Relaxed structures from a DFT study of a free-standing (100) film of 6 cation layers cut from polar orthorhombic (Pca21) ZrO2; polar axis c, 1×2 cell, bare, doped with 2 Y for Zr and 1 O vacancy per 51 Å² cell

They can include metastable forms, forms that only their symmetry keeps from distorting, and reference structures, such as a clean host or a free molecule. Many lattices were held, and may come from another functional. Learned potentials proposed many of the starting structures, and made any amorphous part.

A film (47 O, 2 Y and 22 Zr atoms), relaxed in r2SCAN+rVV10:
71
Lattice="5.0622 0 0 0 10.1693 0 0 0 29.4" pbc="T T F"
O 2.481 2.447 7.008
O 2.489 7.542 7.006
O 5.06 0.049 7.174
O 0.002 5.138 7.16
Zr 1.285 3.734 7.939
Zr 1.289 8.818 7.945
Zr 3.744 1.246 8.092
Zr 3.749 6.332 8.084
O 4.855 2.774 8.813
O 4.863 7.854 8.823
O 2.43 5.013 9.023
O 2.426 10.097 9.041
O 2.418 2.48 9.615
O 2.423 7.566 9.61
O 4.832 0.301 9.9
O 4.838 5.378 9.88
Zr 3.734 3.745 10.55
Zr 3.732 8.829 10.556
Zr 1.313 1.217 10.823
Zr 1.31 6.304 10.809
O 0.275 2.916 11.459
O 0.273 8.002 11.469
O 2.663 5.026 11.792
O 2.667 10.109 11.82
O 2.68 2.487 12.21
O 2.68 7.575 12.197
O 0.281 0.404 12.599
O 0.278 5.481 12.57
Zr 1.331 3.744 13.195
Zr 1.337 8.83 13.202
Zr 3.713 1.21 13.501
Zr 3.722 6.299 13.477
O 4.748 2.962 14.094
O 4.759 8.05 14.111
O 2.375 5.029 14.475
O 2.365 10.113 14.528
O 2.349 2.484 14.839
O 2.363 7.577 14.812
O 4.762 5.504 15.222
O 4.751 0.44 15.272
Zr 3.725 3.742 15.831
Zr 3.721 8.843 15.85
Zr 1.319 6.309 16.118
Zr 1.327 1.208 16.182
O 0.315 2.968 16.756
O 0.287 8.047 16.768
O 2.691 5.055 17.088
O 2.691 10.132 17.209
O 2.704 7.608 17.432
O 2.746 2.501 17.486
O 0.29 5.461 17.866
O 0.271 0.436 17.954
Zr 1.381 3.753 18.457
Zr 1.394 8.888 18.53
Zr 3.73 6.334 18.692
Zr 3.675 1.201 18.904
O 4.929 7.934 19.454
O 4.984 2.846 19.598
O 2.375 5.11 19.642
O 2.261 0.008 19.887
O 2.5 2.64 20.125
O 2.466 7.572 20.058
O 4.711 5.55 20.557
O 4.587 0.407 20.659
Zr 3.625 3.995 21.221
Zr 1.305 6.389 21.24
Y 3.913 8.713 21.218
Y 0.98 1.685 21.287
O 0.573 7.911 22.249
O 2.348 5.095 22.313
O 4.682 2.877 22.394

A film (47 O, 2 Y and 22 Zr atoms), relaxed in r2SCAN+rVV10:
71
Lattice="5.0622 0 0 0 10.1693 0 0 0 29.4" pbc="T T F"
O 2.553 2.452 6.977
O 2.552 7.534 6.986
O 0.068 0.055 7.148
O 0.068 5.142 7.156
Zr 1.356 3.73 7.917
Zr 1.354 8.816 7.918
Zr 3.811 1.248 8.064
Zr 3.811 6.332 8.074
O 4.918 2.78 8.79
O 4.919 7.865 8.794
O 2.488 5.011 9.017
O 2.49 10.098 9.01
O 2.478 2.482 9.577
O 2.482 7.566 9.591
O 4.891 0.309 9.873
O 4.889 5.397 9.885
Zr 3.791 3.744 10.527
Zr 3.8 8.829 10.529
Zr 1.379 1.219 10.79
Zr 1.377 6.305 10.802
O 0.345 2.93 11.432
O 0.351 8.017 11.435
O 2.73 5.023 11.797
O 2.732 10.109 11.782
O 2.751 2.488 12.153
O 2.757 7.572 12.181
O 0.354 0.417 12.57
O 0.352 5.508 12.582
Zr 1.396 3.744 13.162
Zr 1.407 8.829 13.172
Zr 3.778 1.217 13.456
Zr 3.781 6.301 13.485
O 4.784 3 14.058
O 4.813 8.068 14.072
O 2.423 5.033 14.501
O 2.435 10.113 14.467
O 2.379 2.49 14.741
O 2.417 7.573 14.802
O 4.8 0.457 15.241
O 4.807 5.561 15.269
Zr 3.748 3.772 15.788
Zr 3.8 8.818 15.814
Zr 1.396 1.215 16.093
Zr 1.401 6.321 16.175
O 0.326 2.973 16.718
O 0.446 8.14 16.733
O 2.771 10.14 17.071
O 2.744 5.044 17.196
O 2.755 2.528 17.286
O 2.883 7.577 17.441
O 0.421 0.449 17.99
O 0.368 5.638 17.954
Zr 1.378 3.797 18.441
Zr 1.533 8.837 18.44
Zr 3.788 1.358 18.614
Zr 3.745 6.255 18.959
O 4.77 3.057 19.34
O 2.59 0.014 19.623
O 0.031 8.082 19.67
O 2.29 2.434 19.774
O 2.302 5.042 19.882
O 2.604 7.69 20.042
O 4.642 5.519 20.727
O 4.572 0.897 21.011
Y 3.574 3.646 21.101
Zr 3.766 9.087 21.192
Zr 1.504 1.162 21.255
Y 1.05 6.876 21.339
O 2.064 9.603 22.106
O 2.021 2.668 22.344
O 4.607 7.888 22.423

A film (47 O, 2 Y and 22 Zr atoms), relaxed in r2SCAN+rVV10:
71
Lattice="5.0622 0 0 0 10.1693 0 0 0 29.4" pbc="T T F"
O 2.431 2.447 6.994
O 2.432 7.538 7.011
O 5.006 0.043 7.155
O 5.006 5.13 7.158
Zr 1.233 3.728 7.932
Zr 1.229 8.817 7.941
Zr 3.692 1.242 8.075
Zr 3.695 6.325 8.084
O 4.806 2.762 8.814
O 4.811 7.844 8.826
O 2.377 5.007 9.014
O 2.376 10.096 9.022
O 2.36 2.48 9.596
O 2.368 7.563 9.623
O 4.788 0.282 9.871
O 4.785 5.369 9.879
Zr 3.67 3.742 10.544
Zr 3.677 8.832 10.552
Zr 1.255 1.216 10.8
Zr 1.241 6.307 10.814
O 0.206 2.9 11.469
O 0.2 7.99 11.481
O 2.591 5.028 11.783
O 2.605 10.114 11.788
O 2.634 2.495 12.175
O 2.612 7.579 12.228
O 0.215 0.387 12.563
O 0.2 5.47 12.575
Zr 1.278 3.747 13.176
Zr 1.27 8.833 13.208
Zr 3.666 1.217 13.471
Zr 3.663 6.308 13.497
O 4.711 2.956 14.145
O 4.726 8.02 14.14
O 2.325 5.031 14.474
O 2.318 10.119 14.465
O 2.274 2.505 14.752
O 2.318 7.568 14.885
O 4.707 0.391 15.211
O 4.714 5.521 15.255
Zr 3.609 3.809 15.797
Zr 3.694 8.809 15.888
Zr 1.285 1.184 16.067
Zr 1.209 6.392 16.235
O 5.057 2.798 16.915
O 0.273 8.096 16.851
O 2.709 0.028 17.043
O 2.559 5.092 17.176
O 2.498 2.583 17.258
O 2.689 7.645 17.596
O 0.397 0.396 17.888
O 0.072 5.396 17.886
Zr 3.845 1.509 18.398
Zr 1.311 3.835 18.491
Zr 1.478 9.025 18.696
Zr 3.578 6.28 18.922
O 2.974 0.098 19.545
O 5.06 7.708 19.548
O 0.173 2.53 19.655
O 2.753 2.765 19.761
O 2.038 5.247 19.787
O 2.538 7.746 20.303
O 0.719 9.968 20.603
O 4.497 5.334 20.683
Zr 1.679 1.495 20.993
Zr 0.922 6.671 21.027
Y 3.944 9.208 21.35
Y 4.142 3.344 21.496
O 3.391 1.165 21.997
O 1.031 2.933 22.19
O 0.098 7.716 22.406

A film (47 O, 2 Y and 22 Zr atoms), relaxed in r2SCAN+rVV10:
71
Lattice="5.0622 0 0 0 10.1693 0 0 0 29.6" pbc="T T F"
O 2.564 6.983 7.014
O 2.595 1.962 7.053
O 0.056 4.596 7.222
O 0.094 9.724 7.172
Zr 1.333 8.265 7.916
Zr 1.337 3.19 7.979
Zr 3.856 0.747 8.116
Zr 3.819 5.824 8.129
O 2.594 9.504 8.77
O 2.536 4.455 8.899
O 4.951 7.327 9.006
O 4.978 2.243 9.095
O 2.417 7.067 9.64
O 2.446 1.984 9.686
O 4.851 9.979 9.897
O 4.835 4.9 9.957
Zr 3.58 8.494 10.546
Zr 3.562 3.423 10.618
Zr 1.016 1.074 10.871
Zr 1.058 6.134 10.882
O 2.307 9.762 11.454
O 2.375 4.721 11.628
O 5.042 7.658 11.763
O 5.013 2.603 11.87
O 2.474 2.268 12.323
O 2.512 7.337 12.259
O 0.084 0.152 12.593
O 0.092 5.23 12.677
Zr 1.38 8.819 13.201
Zr 1.381 3.748 13.313
Zr 3.931 1.435 13.571
Zr 3.869 6.479 13.588
O 2.652 10.106 14.134
O 2.464 5.117 14.417
O 4.964 7.989 14.415
O 4.969 2.964 14.576
O 2.447 7.7 14.863
O 2.439 2.591 14.996
O 4.91 0.483 15.248
O 4.834 5.548 15.396
Zr 3.606 9.171 15.83
Zr 3.555 4.036 16.027
Zr 1.217 6.666 16.203
Zr 1.008 1.756 16.309
O 2.348 0.305 16.846
O 0.008 8.164 17.032
O 4.848 3.093 17.25
O 2.717 5.524 17.188
O 2.555 8.049 17.374
O 2.357 2.996 17.756
O 5.024 0.62 17.923
O 0.451 5.892 18.141
Zr 1.333 9.344 18.433
Zr 3.844 6.994 18.599
Zr 3.84 1.971 18.886
Zr 1.629 4.531 19.094
O 2.361 0.563 19.532
O 4.977 8.378 19.723
O 0.232 3.147 19.844
O 3.297 5.467 19.785
O 2.421 8.094 19.888
O 2.726 2.989 20.529
O 4.635 0.844 20.65
O 0.903 5.519 20.994
Zr 3.515 9.411 21.046
Zr 1.272 1.688 21.308
Y 4.285 4.257 21.48
Y 1.029 7.549 21.555
O 1.847 9.959 22.05
O 4.105 7.946 22.256
O 0.447 2.86 22.586

A film (47 O, 2 Y and 22 Zr atoms), relaxed in r2SCAN+rVV10:
71
Lattice="5.0622 0 0 0 10.1693 0 0 0 29.4" pbc="T T F"
O 2.5 2.419 7.018
O 2.507 7.515 7.019
O 0.018 0.025 7.191
O 0.021 5.113 7.176
Zr 1.304 3.706 7.95
Zr 1.309 8.79 7.959
Zr 3.762 1.221 8.106
Zr 3.767 6.305 8.099
O 4.868 2.753 8.826
O 4.88 7.829 8.838
O 2.446 4.986 9.035
O 2.443 10.072 9.056
O 2.43 2.457 9.623
O 2.438 7.541 9.623
O 4.847 0.281 9.918
O 4.848 5.358 9.898
Zr 3.746 3.719 10.563
Zr 3.745 8.807 10.569
Zr 1.336 1.191 10.835
Zr 1.318 6.285 10.823
O 0.294 2.892 11.472
O 0.29 7.988 11.482
O 2.666 5 11.804
O 2.684 10.083 11.832
O 2.71 2.459 12.21
O 2.692 7.552 12.213
O 0.306 0.394 12.623
O 0.279 5.457 12.584
Zr 1.341 3.714 13.193
Zr 1.352 8.814 13.216
Zr 3.746 1.199 13.529
Zr 3.73 6.276 13.489
O 4.751 2.963 14.126
O 4.77 8.025 14.11
O 2.359 5.023 14.483
O 2.406 10.088 14.538
O 2.33 2.476 14.803
O 2.348 7.553 14.826
O 4.796 0.41 15.317
O 4.743 5.519 15.268
Zr 3.665 3.767 15.824
Zr 3.724 8.781 15.858
Zr 1.397 1.169 16.187
Zr 1.317 6.323 16.158
O 0.3 8.055 16.81
O 0.104 2.863 16.882
O 2.617 5.049 17.134
O 2.869 10.089 17.184
O 2.587 2.614 17.345
O 2.758 7.526 17.487
O 0.218 5.453 17.92
O 0.753 0.675 18.106
Zr 1.302 3.761 18.47
Y 3.862 1.401 18.585
Y 1.324 8.837 18.598
Zr 3.681 6.278 18.816
O 4.98 2.915 19.733
O 2.31 5.059 19.741
O 4.822 7.785 19.678
O 2.421 2.471 20.181
O 2.413 7.615 20.345
O 4.686 0.179 20.39
O 4.683 5.357 20.667
Zr 0.928 1.479 21.181
Zr 3.572 3.827 21.298
Zr 3.824 8.776 21.279
Zr 1.161 6.339 21.386
O 2.22 10.132 21.602
O 4.79 2.578 22.329
O 2.267 4.992 22.344
O 5.056 7.689 22.382

A film (47 O, 2 Y and 22 Zr atoms), relaxed in r2SCAN+rVV10:
71
Lattice="5.0622 0 0 0 10.1693 0 0 0 29.4" pbc="T T F"
O 2.47 2.447 6.98
O 2.471 7.541 6.992
O 5.042 0.039 7.141
O 5.045 5.133 7.136
Zr 1.272 3.732 7.913
Zr 1.268 8.817 7.927
Zr 3.732 1.242 8.06
Zr 3.735 6.327 8.063
O 4.851 2.76 8.792
O 4.85 7.843 8.816
O 2.417 5.011 8.995
O 2.414 10.098 9.009
O 2.411 2.479 9.586
O 2.402 7.569 9.598
O 4.828 0.281 9.857
O 4.828 5.367 9.852
Zr 3.721 3.743 10.528
Zr 3.713 8.831 10.538
Zr 1.295 1.218 10.783
Zr 1.285 6.304 10.788
O 0.262 2.908 11.435
O 0.227 7.974 11.479
O 2.639 5.03 11.758
O 2.64 10.112 11.78
O 2.676 2.492 12.179
O 2.654 7.583 12.187
O 0.246 0.378 12.538
O 0.243 5.462 12.543
Zr 1.332 3.753 13.161
Zr 1.303 8.83 13.184
Zr 3.709 1.203 13.463
Zr 3.71 6.313 13.461
O 4.79 2.917 14.084
O 4.753 8.024 14.16
O 2.361 5.049 14.445
O 2.341 10.133 14.468
O 2.377 2.512 14.798
O 2.303 7.598 14.781
O 4.754 0.382 15.204
O 4.745 5.507 15.204
Zr 3.731 3.77 15.791
Zr 3.646 8.82 15.848
Zr 1.295 1.251 16.074
Zr 1.309 6.318 16.141
O 0.288 2.996 16.737
O 0.004 7.902 17.018
O 2.671 0.025 17.115
O 2.702 5.035 17.066
O 2.536 7.628 17.342
O 2.698 2.545 17.491
O 0.251 0.536 17.781
O 0.417 5.446 17.865
Zr 1.355 3.792 18.495
Y 1.34 9 18.528
Y 3.721 6.332 18.607
Zr 3.764 1.309 18.719
O 4.934 2.809 19.508
O 2.583 0.069 19.819
O 2.418 5.042 19.783
O 2.466 2.555 20.292
O 2.574 7.662 20.266
O 5.025 0.026 20.364
O 4.933 5.342 20.541
Zr 3.785 3.852 21.235
Zr 1.257 1.285 21.299
Zr 1.443 6.241 21.31
Zr 3.628 9.088 21.331
O 0.069 7.784 21.773
O 5.015 2.539 22.166
O 2.438 0.105 22.42
O 2.565 5.026 22.388

A film (47 O, 2 Y and 22 Zr atoms), relaxed in r2SCAN+rVV10:
71
Lattice="5.0622 0 0 0 10.1693 0 0 0 29.4" pbc="T T F"
O 2.513 2.428 7.024
O 2.523 7.526 7.011
O 0.028 0.027 7.187
O 0.032 5.115 7.157
Zr 1.314 3.717 7.949
Zr 1.322 8.797 7.957
Zr 3.777 1.226 8.105
Zr 3.784 6.311 8.084
O 4.891 2.749 8.829
O 4.9 7.825 8.839
O 2.464 4.997 9.023
O 2.459 10.08 9.053
O 2.451 2.464 9.633
O 2.452 7.55 9.61
O 4.869 0.274 9.912
O 4.877 5.344 9.868
Zr 3.769 3.726 10.562
Zr 3.755 8.811 10.566
Zr 1.346 1.196 10.835
Zr 1.334 6.286 10.803
O 0.299 2.881 11.481
O 0.289 7.971 11.492
O 2.682 5.008 11.784
O 2.691 10.088 11.83
O 2.721 2.468 12.229
O 2.706 7.561 12.188
O 0.284 5.437 12.541
O 0.305 0.377 12.611
Zr 1.356 3.723 13.196
Zr 1.361 8.81 13.204
Zr 3.765 1.204 13.533
Zr 3.752 6.279 13.465
O 4.795 8.006 14.144
O 4.815 2.912 14.152
O 2.386 5.031 14.457
O 2.404 10.106 14.543
O 2.382 2.489 14.84
O 2.353 7.573 14.771
O 4.789 5.456 15.177
O 4.816 0.375 15.304
Zr 3.691 8.82 15.83
Zr 3.73 3.752 15.858
Zr 1.355 6.26 16.096
Zr 1.393 1.208 16.201
O 0.076 2.743 16.948
O 0.159 7.944 16.914
O 2.718 5.071 17.062
O 2.838 10.123 17.24
O 2.597 7.62 17.337
O 2.55 2.607 17.418
O 0.337 5.376 17.752
O 0.595 0.402 18.014
Zr 1.32 8.79 18.418
Zr 1.398 3.886 18.543
Y 3.925 1.498 18.66
Y 3.821 6.439 18.724
O 5.031 8.044 19.691
O 0.024 2.995 19.751
O 2.36 5.188 19.766
O 2.492 7.95 20.185
O 2.52 2.598 20.288
O 4.761 0.423 20.53
O 4.837 5.51 20.642
Zr 1.019 1.68 21.337
Zr 3.643 4.08 21.321
Zr 1.252 6.604 21.316
Zr 3.859 9.015 21.31
O 2.31 0.154 21.825
O 2.415 5.344 22.335
O 4.895 2.879 22.389
O 0.033 7.871 22.35

A film (47 O, 2 Y and 22 Zr atoms), relaxed in r2SCAN+rVV10:
71
Lattice="5.0622 0 0 0 10.1693 0 0 0 29.2" pbc="T T F"
O 5.057 0.068 7.012
O 2.527 2.614 7.011
O 5.057 5.152 7.009
O 2.525 7.692 7.01
Zr 3.791 1.341 7.953
Zr 1.26 3.882 7.955
Zr 3.792 6.422 7.955
Zr 1.261 8.965 7.954
O 2.526 0.068 8.891
O 5.056 2.612 8.895
O 2.525 5.153 8.905
O 5.057 7.694 8.894
O 5.057 0.068 9.629
O 2.526 2.611 9.623
O 5.056 5.153 9.618
O 2.525 7.695 9.623
Zr 1.263 1.339 10.603
Zr 3.792 3.882 10.602
Zr 1.259 6.423 10.601
Zr 3.788 8.967 10.602
O 2.527 0.069 11.6
O 5.056 2.611 11.606
O 2.525 5.153 11.627
O 5.058 7.697 11.605
O 5.057 0.068 12.225
O 2.527 2.612 12.207
O 5.057 5.153 12.189
O 2.524 7.693 12.206
Zr 3.794 1.349 13.226
Zr 1.261 3.889 13.224
Zr 3.782 6.409 13.224
Zr 1.249 8.948 13.226
O 2.522 0.065 14.237
O 0.014 2.605 14.248
O 5.03 7.692 14.248
O 2.521 5.15 14.308
O 5.052 5.148 14.737
O 5.052 0.064 14.84
O 2.544 2.617 14.788
O 2.498 7.683 14.788
Zr 1.293 1.351 15.801
Zr 3.747 8.949 15.802
Zr 3.809 3.914 15.859
Zr 1.232 6.385 15.857
O 2.516 0.063 16.851
O 0.012 2.574 16.864
O 5.029 7.723 16.864
O 2.52 5.149 16.984
O 5.052 5.15 17.244
O 2.6 2.547 17.361
O 2.44 7.75 17.36
O 5.045 0.063 17.493
Zr 3.761 1.314 18.421
Y 1.189 3.797 18.388
Y 3.85 6.5 18.388
Zr 1.273 8.981 18.415
O 2.512 0.066 19.471
O 4.947 2.534 19.573
O 0.087 7.769 19.574
O 5.048 5.15 20.082
O 2.487 2.684 20.158
O 2.547 7.613 20.155
O 5.041 0.069 20.271
Zr 1.281 1.324 21.112
Zr 3.959 3.717 21.089
Zr 1.076 6.583 21.088
Zr 3.75 8.973 21.113
O 2.517 5.15 21.51
O 2.513 0.062 22.084
O 0.087 2.576 22.191
O 4.947 7.724 22.191

A film (47 O, 2 Y and 22 Zr atoms), relaxed in r2SCAN+rVV10:
71
Lattice="5.0622 0 0 0 10.1693 0 0 0 29.2" pbc="T T F"
O 2.669 2.571 7.023
O 0.106 5.11 7.037
O 2.66 7.632 7.016
O 0.046 10.142 7.185
Zr 1.403 3.827 7.953
Zr 3.923 6.366 7.995
Zr 1.417 8.857 7.994
Zr 3.877 1.296 8.07
O 0.17 2.557 8.925
O 2.572 5.171 8.927
O 0.102 7.663 8.935
O 2.465 0.115 8.958
O 2.665 2.64 9.595
O 2.61 7.705 9.642
O 0.033 5.123 9.654
O 4.937 0.167 9.905
Zr 1.359 1.426 10.57
Zr 1.339 6.38 10.591
Zr 3.852 3.896 10.715
Zr 3.819 8.926 10.771
O 0.181 7.702 11.618
O 5.024 2.487 11.687
O 2.486 5.08 11.669
O 2.328 10.118 11.681
O 2.529 2.506 12.124
O 4.969 5.134 12.237
O 2.675 7.605 12.204
O 4.747 9.912 12.712
Zr 1.349 8.795 13.204
Zr 3.633 1.305 13.27
Y 1.209 3.759 13.336
Zr 3.787 6.321 13.341
O 5.01 7.682 14.343
O 2.313 0.095 14.401
O 0.118 1.951 14.41
O 2.577 5.159 14.447
O 2.404 7.664 14.776
O 2.674 2.642 14.906
O 0.005 5.053 14.941
Zr 1.194 6.46 15.873
Y 3.727 8.941 15.927
Zr 1.379 1.538 16.039
Zr 3.678 4.046 16.07
O 2.566 0.233 17.035
O 5.054 2.736 16.954
O 2.364 5.242 17.036
O 0.075 7.687 17.023
O 0.056 0.171 17.355
O 2.572 7.822 17.547
O 2.497 2.734 17.574
O 4.885 5.182 17.62
Zr 3.821 1.373 18.482
Zr 1.271 9.075 18.509
Zr 1.194 4.012 18.62
Zr 3.787 6.57 18.621
O 2.498 0.213 19.537
O 4.91 2.771 19.53
O 2.466 5.314 19.579
O 5.052 7.856 19.558
O 5.016 0.222 20.134
O 2.366 2.816 20.301
O 5.01 5.307 20.312
O 2.514 7.84 20.265
Zr 1.189 1.474 21.189
Zr 3.715 4.02 21.213
Zr 1.232 6.582 21.228
Zr 3.759 9.139 21.176
O 2.475 0.22 22.128
O 4.953 2.704 22.14
O 5.03 7.896 22.144
O 2.482 5.316 22.184

A film (47 O, 2 Y and 22 Zr atoms), relaxed in r2SCAN+rVV10:
71
Lattice="5.0622 0 0 0 10.1693 0 0 0 29.2" pbc="T T F"
O 2.418 2.439 6.98
O 2.522 7.603 6.981
O 5.047 5.16 7.056
O 5.009 0.016 7.186
Zr 1.214 3.751 7.895
Zr 1.286 8.83 7.94
Zr 3.766 6.349 8.021
Zr 3.697 1.266 8.06
O 4.792 2.773 8.825
O 2.462 5.019 8.839
O 4.955 7.781 8.933
O 2.42 10.109 8.989
O 2.293 2.535 9.575
O 2.468 7.588 9.593
O 4.888 5.286 9.751
O 4.809 0.323 9.91
Zr 3.589 3.842 10.5
Zr 3.693 8.902 10.552
Zr 1.155 6.45 10.714
Zr 1.196 1.359 10.841
O 4.973 2.801 11.632
O 2.489 5.169 11.59
O 0.262 8.16 11.559
O 2.607 0.068 11.728
O 2.485 2.626 12.102
O 2.705 7.723 12.219
O 0.051 5.66 12.375
O 0.302 0.456 12.79
Zr 1.423 8.985 13.225
Zr 3.688 1.535 13.259
Y 1.221 4.016 13.268
Zr 3.805 6.584 13.502
O 4.847 8.227 14.312
O 2.743 0.092 14.431
O 4.984 2.582 14.455
O 2.571 5.322 14.478
O 2.55 2.753 14.767
O 2.319 7.774 14.913
O 5.049 5.306 15.007
Y 1.283 1.458 15.943
Zr 3.82 3.872 15.872
Zr 1.369 6.321 16.105
Zr 3.638 8.862 16.052
O 0.039 7.724 16.921
O 2.435 10.134 17.04
O 5.004 2.765 17.091
O 2.699 5.13 17.071
O 4.95 0.075 17.351
O 2.492 2.559 17.55
O 2.575 7.654 17.578
O 0.21 5.276 17.694
Zr 1.196 9.013 18.469
Zr 3.766 1.317 18.551
Zr 1.255 3.81 18.636
Zr 3.829 6.358 18.657
O 0.123 7.616 19.533
O 2.551 10.148 19.539
O 0.004 2.516 19.596
O 2.593 5.046 19.62
O 0.033 10.155 20.134
O 2.544 2.521 20.279
O 2.679 7.541 20.322
O 0.044 5.059 20.358
Zr 1.289 1.228 21.191
Zr 1.339 6.342 21.246
Zr 3.863 8.891 21.187
Zr 3.82 3.781 21.261
O 2.579 10.146 22.131
O 0.021 2.463 22.174
O 2.569 5.046 22.22
O 0.096 7.669 22.151

A film (47 O, 2 Y and 22 Zr atoms), relaxed in r2SCAN+rVV10:
71
Lattice="5.0622 0 0 0 10.1693 0 0 0 29.3" pbc="T T F"
O 4.985 0.33 6.994
O 4.981 5.351 6.982
O 2.411 7.8 6.979
O 2.558 2.832 7.312
Zr 1.169 9.169 7.849
Zr 1.179 4.175 7.981
Zr 3.692 6.608 7.963
Zr 3.801 1.499 8.153
O 4.948 7.944 8.698
O 2.411 0.189 8.914
O 0.144 2.777 8.961
O 2.63 5.161 9.058
O 4.952 0.196 9.592
O 0.128 5.343 9.59
O 2.58 7.698 9.622
O 2.909 2.444 10.234
Zr 1.278 1.225 10.636
Zr 3.877 8.934 10.595
Zr 4.105 4.016 10.686
Zr 1.512 6.346 10.757
O 0.331 7.917 11.359
O 0.424 2.793 11.595
O 2.626 0.032 11.697
O 2.647 4.95 11.835
O 0.196 0.171 12.231
O 0.074 5.46 12.198
O 2.721 7.585 12.209
Zr 1.342 8.861 13.131
Y 3.731 1.196 13.406
Y 1.168 3.954 13.42
Zr 3.765 6.31 13.505
O 4.31 3.183 13.913
O 4.836 7.999 14.063
O 2.28 10.074 14.494
O 2.488 5.168 14.62
O 2.179 2.478 14.837
O 2.445 7.593 14.854
O 4.977 5.387 15.061
O 4.768 0.391 15.156
Zr 3.655 3.716 15.806
Zr 3.733 8.868 15.829
Zr 1.321 1.147 16.129
Zr 1.389 6.311 16.147
O 0.215 2.901 16.695
O 0.272 8.014 16.734
O 2.696 5.019 17.148
O 2.685 10.091 17.131
O 2.613 2.452 17.511
O 2.654 7.552 17.56
O 0.255 5.441 17.82
O 0.242 0.334 17.851
Zr 1.268 3.744 18.477
Zr 1.285 8.817 18.523
Zr 3.704 1.177 18.767
Zr 3.714 6.241 18.784
O 4.809 2.816 19.412
O 4.836 7.87 19.446
O 2.38 4.979 19.714
O 2.407 10.069 19.715
O 2.416 2.42 20.294
O 2.428 7.509 20.315
O 4.851 0.187 20.492
O 4.831 5.276 20.496
Zr 3.724 3.745 21.231
Zr 3.742 8.831 21.242
Zr 1.279 1.143 21.382
Zr 1.271 6.229 21.381
O 5.046 2.55 22.143
O 5.055 7.637 22.164
O 2.467 4.948 22.318
O 2.481 10.038 22.321

A film (47 O, 2 Y and 22 Zr atoms), relaxed in r2SCAN+rVV10:
71
Lattice="5.0622 0 0 0 10.1693 0 0 0 29.2" pbc="T T F"
O 2.346 2.719 7.014
O 4.907 5.243 7.035
O 2.341 7.78 7.021
O 4.97 0.209 7.188
Zr 3.606 6.523 7.95
Zr 3.591 1.494 7.988
Zr 1.087 3.987 7.994
Zr 1.138 9.055 8.074
O 4.903 2.691 8.925
O 2.445 5.176 8.93
O 4.841 7.792 8.914
O 2.556 0.065 8.966
O 2.403 2.638 9.643
O 2.351 7.704 9.594
O 4.989 5.22 9.656
O 0.091 0.001 9.91
Zr 3.696 3.944 10.587
Zr 3.676 8.901 10.569
Zr 1.19 6.426 10.718
Zr 1.224 1.396 10.779
O 4.856 2.623 11.614
O 2.713 0.208 11.69
O 2.557 5.246 11.672
O 0.014 7.842 11.681
O 2.51 7.818 12.124
O 2.366 2.722 12.208
O 0.077 5.193 12.24
O 0.299 0.419 12.718
Zr 3.697 1.537 13.208
Zr 1.262 4.011 13.346
Y 3.838 6.57 13.335
Zr 1.414 9.024 13.272
O 0.037 2.648 14.346
O 2.733 0.066 14.405
O 2.471 5.173 14.45
O 4.928 8.377 14.409
O 2.644 2.668 14.779
O 5.043 5.277 14.944
O 2.373 7.689 14.907
Y 1.323 1.389 15.93
Zr 3.856 3.87 15.877
Zr 3.67 8.794 16.039
Zr 1.37 6.286 16.071
O 4.973 2.641 17.027
O 2.684 5.089 17.038
O 5.055 7.594 16.953
O 2.486 10.099 17.039
O 4.996 10.159 17.358
O 2.477 2.509 17.551
O 0.163 5.147 17.62
O 2.551 7.597 17.573
Zr 3.781 1.256 18.512
Zr 1.231 8.958 18.486
Zr 1.263 3.763 18.624
Zr 3.855 6.319 18.619
O 0.135 7.562 19.529
O 2.551 10.123 19.541
O 5.059 2.478 19.563
O 2.581 5.022 19.582
O 0.032 10.113 20.138
O 2.533 2.498 20.27
O 0.037 5.028 20.313
O 2.675 7.524 20.298
Zr 1.284 1.202 21.18
Zr 3.813 3.757 21.233
Zr 1.329 6.319 21.213
Zr 3.853 8.866 21.19
O 0.089 7.633 22.14
O 2.569 10.119 22.131
O 0.014 2.444 22.15
O 2.563 5.025 22.186
